Relaxed point defects in Cu2MgSnS4 (I-42m)

Each is one defect in a periodic cell, named by the atoms that it adds and removes. Nearby atoms may have rearranged, and its site needn't be the most stable one. Unless it was free, the lattice is the bulk crystal's, which may come from another functional.

One S vacancy (Cu24Mg12S47Sn12), relaxed in r2SCAN:
95
Lattice="-8.2836 -8.2836 -5.4047 8.2836 -8.2836 -5.4047 5.5224 -5.5224 10.8093" pbc="T T T"
Cu -0.294 -13.459 -8.433
S 4.101 -12.459 -6.823
S -1.404 -12.399 -6.82
Sn 0.371 -16.197 -5.571
Mg 2.696 -13.871 -5.373
Sn -5.499 -11.055 -5.427
Sn 5.508 -11.065 -5.371
Sn 0.023 -11.018 -5.395
Mg 2.785 -8.265 -5.393
S 1.332 -17.888 -3.961
S 4.16 -15.182 -3.934
S -4.14 -12.414 -3.939
S 1.373 -12.42 -3.93
S 6.927 -12.392 -3.911
S -1.373 -9.664 -3.934
S 4.173 -9.652 -3.916
S -4.116 -6.854 -3.925
S 1.375 -6.891 -3.933
S 6.883 -6.895 -3.943
Cu -5.179 -8.578 -3.033
Cu 2.744 -16.58 -2.729
Cu -0.02 -13.836 -2.723
Cu 5.537 -13.786 -2.701
Cu -2.761 -11.046 -2.698
Cu 2.781 -11.044 -2.703
Cu 0.01 -8.283 -2.703
Cu -2.737 -5.481 -2.652
Cu 2.769 -5.517 -2.706
Cu 8.275 -10.999 -2.62
Cu 5.564 -8.3 -2.623
S 4.155 -17.933 -1.468
S 6.929 -15.169 -1.464
S 1.426 -15.144 -1.472
S -1.377 -12.426 -1.462
S 1.395 -9.658 -1.469
S -1.369 -6.9 -1.466
S 4.135 -6.902 -1.466
S 1.39 -4.126 -1.476
S 4.191 -12.382 -1.445
S -4.124 -9.681 -1.413
S 7.068 -9.497 -1.397
Sn 2.755 -19.304 -0.028
Mg 0.01 -16.543 -0.032
Mg 5.534 -16.542 -0.004
Sn -2.766 -13.799 -0.012
Sn 2.796 -13.768 -0.006
Sn 8.286 -13.786 0.007
Mg 0.007 -11.042 0.001
Mg 5.649 -10.92 -0.036
Sn -2.733 -8.261 0.012
Sn 2.773 -8.286 -0.001
Mg 0.012 -5.504 0.013
Mg 10.993 -11.022 0.078
Mg 5.545 -5.589 0.065
S 6.957 -6.961 1.44
S 1.384 -17.942 1.454
S 6.953 -17.923 1.482
S 4.147 -15.168 1.464
S 9.67 -15.167 1.465
S -4.122 -12.432 1.474
S 1.398 -12.422 1.468
S 6.913 -12.42 1.463
S 4.143 -9.66 1.456
S -1.375 -9.645 1.476
S 1.4 -6.903 1.465
S 1.386 -1.399 1.451
Cu 2.76 -16.561 2.689
Cu 8.322 -16.533 2.726
Cu 0.003 -13.804 2.68
Cu 5.536 -13.796 2.696
Cu 11.051 -13.795 2.714
Cu -2.754 -11.032 2.705
Cu 2.775 -11.036 2.698
Cu 8.285 -11.017 2.676
Cu 0.02 -8.274 2.706
Cu 5.546 -8.288 2.674
Cu 2.774 -5.519 2.707
S 1.385 -15.179 3.927
S 6.91 -15.175 3.941
S -1.372 -12.426 3.93
S 4.165 -12.406 3.937
S 9.668 -12.4 3.924
S 1.382 -9.669 3.94
S 6.896 -9.669 3.935
S 4.167 -6.9 3.922
S 1.39 -4.147 3.946
Mg 2.783 -13.793 5.392
Sn -0.002 -11.047 5.384
Sn 5.531 -11.028 5.411
Mg 2.774 -8.268 5.399
S 4.145 -9.659 6.879
S 6.893 -6.891 6.859
Cu 5.523 -8.27 8.108
S 4.109 -6.932 9.355
Mg 5.509 -5.526 10.796
